Relaxed structures from a DFT study of Si2Cl6 adsorbed on a free monolayer of MoS2

They can include metastable forms and reference structures, such as a clean host or a free molecule. Learned potentials proposed many of the starting structures, and made any amorphous part.

A slab (6 Cl, 16 Mo, 32 S and 2 Si atoms), relaxed in r2SCAN+rVV10 with the first atom held:
56
Lattice="12.6927 0 0 -6.3464 10.9922 0 0 0 24" pbc="T T F"
S 1.587 0.916 5
S 4.76 0.917 5
S 7.933 0.916 4.999
S 11.107 0.916 4.999
S 0.001 3.664 5
S 3.173 3.664 5.002
S 6.346 3.664 5
S 9.52 3.664 4.998
S -1.586 6.412 4.999
S 1.587 6.412 5.002
S 4.76 6.412 5.002
S 7.933 6.412 4.999
S -3.173 9.161 4.997
S 0.001 9.159 4.999
S 3.174 9.159 5
S 6.346 9.159 4.999
Mo 0 1.831 6.555
Mo 3.173 1.832 6.556
Mo 6.347 1.832 6.555
Mo 9.52 1.832 6.553
Mo -1.587 4.58 6.554
Mo 1.587 4.58 6.557
Mo 4.76 4.58 6.557
Mo 7.934 4.58 6.554
Mo -3.173 7.329 6.552
Mo 0 7.328 6.556
Mo 3.173 7.328 6.558
Mo 6.347 7.328 6.556
Mo -4.76 10.076 6.554
Mo -1.586 10.076 6.554
Mo 1.588 10.076 6.554
Mo 4.759 10.076 6.554
S 1.586 0.915 8.112
S 4.761 0.915 8.111
S 7.934 0.916 8.11
S 11.106 0.916 8.111
S 0 3.663 8.11
S 3.173 3.664 8.112
S 6.347 3.663 8.11
S 9.52 3.663 8.108
S -1.589 6.411 8.108
S 1.585 6.412 8.114
S 4.761 6.412 8.114
S 7.936 6.411 8.108
S -3.172 9.162 8.107
S 0.002 9.162 8.109
S 3.173 9.162 8.111
S 6.345 9.162 8.11
Cl -1.504 4.542 11.359
Cl 7.867 4.555 11.36
Cl -1.489 8.296 11.353
Cl 7.882 8.312 11.36
Si 9.531 5.248 12.305
Si -3.151 7.606 12.303
Cl 9.529 4.575 14.224
Cl -3.143 8.284 14.22

A slab (6 Cl, 16 Mo, 32 S and 2 Si atoms), relaxed in r2SCAN+rVV10 with the first atom held:
56
Lattice="12.6927 0 0 -6.3464 10.9922 0 0 0 24" pbc="T T F"
S 1.587 0.916 5
S 4.759 0.918 5
S 7.931 0.918 5
S 11.105 0.917 4.999
S -0.001 3.664 4.998
S 3.173 3.665 5.001
S 6.344 3.666 5.003
S 9.515 3.665 5
S -1.59 6.412 4.996
S 1.586 6.412 4.998
S 4.758 6.413 5.004
S 7.929 6.413 5.003
S -3.176 9.161 4.999
S -0.002 9.163 4.996
S 3.172 9.16 4.999
S 6.345 9.159 5.001
Mo -0.002 7.33 6.55
Mo -0.001 1.833 6.554
Mo 3.172 1.832 6.555
Mo 6.345 1.833 6.557
Mo 9.518 1.832 6.554
Mo -1.588 4.58 6.553
Mo 1.584 4.58 6.554
Mo 4.758 4.582 6.559
Mo 7.931 4.581 6.558
Mo -3.175 7.329 6.555
Mo 3.171 7.329 6.557
Mo 6.344 7.329 6.559
Mo -4.762 10.077 6.555
Mo -1.588 10.077 6.554
Mo 1.584 10.077 6.553
Mo 4.759 10.078 6.554
S 1.585 0.917 8.111
S 4.758 0.915 8.112
S 7.932 0.915 8.111
S 11.105 0.917 8.11
S -0.002 3.664 8.11
S 3.171 3.663 8.11
S 6.345 3.665 8.114
S 9.519 3.663 8.11
S -1.587 6.412 8.102
S 1.579 6.413 8.106
S 4.755 6.414 8.116
S 7.933 6.413 8.114
S -3.176 9.162 8.11
S -0.002 9.16 8.109
S 3.172 9.164 8.108
S 6.344 9.163 8.112
Cl -1.637 4.741 11.35
Cl 2.103 4.852 11.415
Cl -1.751 8.064 11.364
Cl 1.991 8.17 11.37
Si -1.01 6.422 12.312
Si 1.345 6.5 12.336
Cl -1.712 6.389 14.22
Cl 2.009 6.55 14.256

A slab (6 Cl, 16 Mo, 32 S and 2 Si atoms), relaxed in r2SCAN+rVV10 with the first atom held:
56
Lattice="12.6927 0 0 -6.3464 10.9922 0 0 0 24" pbc="T T F"
S 1.587 0.916 5
S 4.759 0.915 5.003
S 7.931 0.914 5.002
S 11.105 0.915 5
S 0 3.663 5
S 3.174 3.663 5.002
S 6.344 3.662 5.002
S 9.519 3.663 4.999
S -1.587 6.412 5
S 1.587 6.412 5.002
S 4.759 6.411 5.003
S 7.932 6.411 5
S -3.173 9.16 5.001
S 0 9.161 5.002
S 3.172 9.158 5.003
S 6.345 9.159 4.999
Mo -0.001 1.831 6.555
Mo 3.172 1.831 6.558
Mo 6.345 1.831 6.559
Mo 9.518 1.832 6.555
Mo -1.587 4.579 6.555
Mo 1.586 4.578 6.555
Mo 4.759 4.58 6.558
Mo 7.932 4.579 6.555
Mo -3.174 7.327 6.555
Mo -0.002 7.328 6.555
Mo 3.173 7.328 6.559
Mo 6.346 7.327 6.556
Mo -4.76 10.076 6.554
Mo -1.587 10.075 6.558
Mo 1.586 10.075 6.558
Mo 4.759 10.075 6.556
S 1.584 0.914 8.112
S 4.759 0.915 8.114
S 7.933 0.915 8.113
S 11.105 0.918 8.109
S -0.001 3.663 8.111
S 3.172 3.664 8.114
S 6.347 3.664 8.113
S 9.519 3.663 8.111
S -1.588 6.411 8.111
S 1.582 6.41 8.108
S 4.762 6.412 8.115
S 7.934 6.41 8.109
S -3.176 9.159 8.112
S -0.001 9.159 8.114
S 3.174 9.16 8.116
S 6.347 9.161 8.107
Cl 5.064 10.359 11.347
Cl 2.778 6.913 11.357
Cl 6.879 7.564 11.371
Si 5.627 8.747 12.456
Si 3.74 7.52 13.044
Cl 4.31 5.894 14.121
Cl 6.574 9.379 14.141
Cl 2.503 8.687 14.158

A slab (6 Cl, 16 Mo, 32 S and 2 Si atoms), relaxed in r2SCAN+rVV10 with the first atom held:
56
Lattice="12.6927 0 0 -6.3464 10.9922 0 0 0 24" pbc="T T F"
S 1.587 0.916 5
S 4.759 0.917 4.995
S 7.936 0.917 4.994
S 11.109 0.917 4.999
S 0.001 3.664 5.002
S 3.173 3.664 4.999
S 6.348 3.664 4.995
S 9.522 3.665 4.999
S -1.585 6.411 5
S 1.587 6.411 4.999
S 4.761 6.412 4.995
S 7.934 6.412 4.997
S -3.174 9.159 4.997
S 0.001 9.158 4.995
S 3.175 9.16 4.994
S 6.348 9.16 4.997
Mo 6.348 1.831 6.549
Mo -1.585 10.077 6.55
Mo 1.587 10.077 6.548
Mo 0.001 1.832 6.556
Mo 3.174 1.832 6.554
Mo 9.521 1.832 6.553
Mo -1.585 4.58 6.556
Mo 1.588 4.58 6.556
Mo 4.761 4.579 6.551
Mo 7.934 4.58 6.552
Mo -3.172 7.327 6.554
Mo 0.001 7.328 6.554
Mo 3.174 7.329 6.551
Mo 6.347 7.328 6.552
Mo -4.759 10.076 6.554
Mo 4.761 10.076 6.552
S 1.589 0.915 8.111
S 4.763 0.915 8.107
S 7.933 0.915 8.106
S 11.106 0.915 8.11
S 0.002 3.664 8.112
S 3.177 3.664 8.111
S 6.348 3.66 8.104
S 9.519 3.663 8.11
S -1.586 6.413 8.111
S 1.589 6.414 8.111
S 4.76 6.411 8.102
S 7.933 6.411 8.109
S -3.168 9.162 8.104
S 0.002 9.162 8.106
S 3.171 9.163 8.103
S 6.345 9.16 8.109
Cl -4.413 8.517 11.32
Cl 5.9 5.151 11.359
Cl 4.133 7.974 11.362
Si 5.373 6.785 12.452
Si 7.288 7.982 13.015
Cl 6.753 9.651 14.047
Cl 4.427 6.191 14.151
Cl 8.49 6.813 14.165

The free adsorbate (6 Cl and 2 Si atoms), relaxed in r2SCAN+rVV10:
8
pbc="F F F"
Si -0.006 -1.178 0.001
Cl -1.656 1.873 -0.946
Si 0.005 1.177 0
Cl 0.023 1.87 1.912
Cl 1.658 1.856 -0.971
Cl 1.653 -1.874 -0.947
Cl -0.018 -1.865 1.915
Cl -1.66 -1.86 -0.964
